Relaxed structures: AlAs0.75P0.25/Al0.1875Ga0.8125As0.5P0.5 on AlAs0.75P0.25(001)

Each layer is strained to the substrate's lattice, and an alloy is one quasirandom cell.

Bulk Al0.1875Ga0.8125As0.5P0.5, strained in its (001) plane (3 Al, 8 As, 13 Ga and 8 P atoms), relaxed in r2SCAN+rVV10:
32
Lattice="7.9408 0 0 0 7.9408 0 0 0 10.9685" pbc="T T T"
Al 7.937 0.054 0.637
Ga 3.974 0.003 0.69
Ga 7.889 3.921 0.686
Ga 4.025 3.967 0.735
As 1.968 0.017 2.081
As 5.973 0.014 2.084
As 1.973 3.956 2.078
P 5.971 3.955 2.081
Ga 6.004 5.902 3.429
Ga 1.985 1.99 3.525
Ga 5.956 2.037 3.478
Ga 1.935 5.953 3.477
P 3.985 2.001 4.824
P 7.926 2 4.825
As 3.986 5.94 4.822
P 7.923 5.939 4.824
Al 7.891 -0.001 6.122
Ga 4.021 0.049 6.171
Ga 3.973 3.922 6.214
Ga 7.936 3.969 6.168
As 1.97 0.014 7.516
P 5.972 0.014 7.517
P 1.971 3.954 7.513
P 5.968 3.956 7.515
Ga 5.957 5.951 8.817
Al 1.936 2.037 8.907
Ga 6.002 1.989 8.863
Ga 1.985 5.902 8.861
As 3.984 2.002 10.258
P 7.926 2.002 10.256
As 3.987 5.939 10.261
As 7.926 5.942 10.262

A superlattice of the two layers (28 Al, 30 As, 20 Ga and 18 P atoms), relaxed in r2SCAN:
96
Lattice="7.9408 0 0 0 7.9408 0 0 0 33.2891" pbc="T T T"
Al 3.979 0.04 0.693
Al 4.009 3.933 0.748
Al 7.903 3.979 0.731
Al 7.933 7.933 0.68
As 1.985 3.974 2.127
P 5.956 3.974 2.11
As 1.986 7.937 2.109
As 5.956 7.937 2.108
Al 1.98 1.983 3.532
Al 5.962 2.027 3.471
Al 5.915 5.915 3.498
Al 2.03 5.957 3.558
As 3.994 1.99 4.916
As 7.918 1.99 4.928
P 3.996 5.95 4.914
As 7.92 5.951 4.91
Al 4.016 4.011 6.302
Al 7.896 3.976 6.342
Al 4.023 7.899 6.295
Al 7.89 7.935 6.335
As 1.995 3.978 7.694
P 5.946 3.978 7.699
As 1.995 7.934 7.694
P 5.946 7.933 7.698
Al 5.949 1.984 9.03
Al 5.955 5.957 9.039
Al 1.991 1.991 9.112
Al 1.985 5.95 9.121
As 3.995 1.992 10.501
As 7.916 1.992 10.503
As 3.995 5.949 10.5
As 7.915 5.949 10.502
Al 4.022 3.972 11.935
Al 7.888 3.978 11.948
Al 3.979 7.939 11.909
Al 7.931 7.935 11.92
As 1.994 3.983 13.311
P 5.945 3.982 13.332
As 1.993 7.928 13.338
As 5.947 7.93 13.343
Al 1.992 2 14.726
Al 5.946 2.031 14.688
Al 5.91 5.91 14.74
Al 2.033 5.939 14.778
As 3.982 2.001 16.136
As 7.926 2 16.112
P 3.984 5.937 16.139
As 7.928 5.94 16.13
Al 7.929 0.007 17.515
Ga 4.011 4.01 17.549
Ga 3.981 7.898 17.503
Ga 7.901 3.961 17.565
As 1.983 0 18.92
As 5.956 0 18.935
As 1.987 3.972 18.936
P 5.954 3.971 18.92
Ga 5.946 2.04 20.311
Ga 5.994 5.901 20.291
Ga 1.942 5.956 20.341
Ga 1.994 1.986 20.354
P 3.984 2.001 21.672
P 7.926 1.998 21.653
As 3.985 5.941 21.689
P 7.921 5.941 21.674
Al 7.892 0.004 22.968
Ga 4.023 0.053 23.024
Ga 7.937 3.963 23.01
Ga 3.972 3.918 23.066
As 1.969 0.015 24.367
P 5.974 0.017 24.365
P 1.969 3.951 24.364
P 5.97 3.953 24.365
Ga 6.002 1.988 25.716
Ga 1.984 5.899 25.712
Ga 5.959 5.952 25.666
Al 1.936 2.036 25.758
As 3.983 2.002 27.11
P 7.926 2.002 27.106
As 3.987 5.939 27.113
As 7.926 5.944 27.114
Ga 3.972 0.004 28.513
Al -0.001 0.056 28.458
Ga 7.886 3.919 28.503
Ga 4.031 3.966 28.558
As 1.965 0.021 29.909
As 5.977 0.016 29.899
As 1.97 3.954 29.89
P 5.977 3.953 29.915
Ga 5.963 2.026 31.312
Ga 1.93 5.944 31.29
Ga 6.01 5.914 31.253
Ga 1.982 2.002 31.353
As 3.982 5.939 32.636
P 3.985 2.004 32.657
P 7.93 2.002 32.679
P 7.928 5.94 32.657
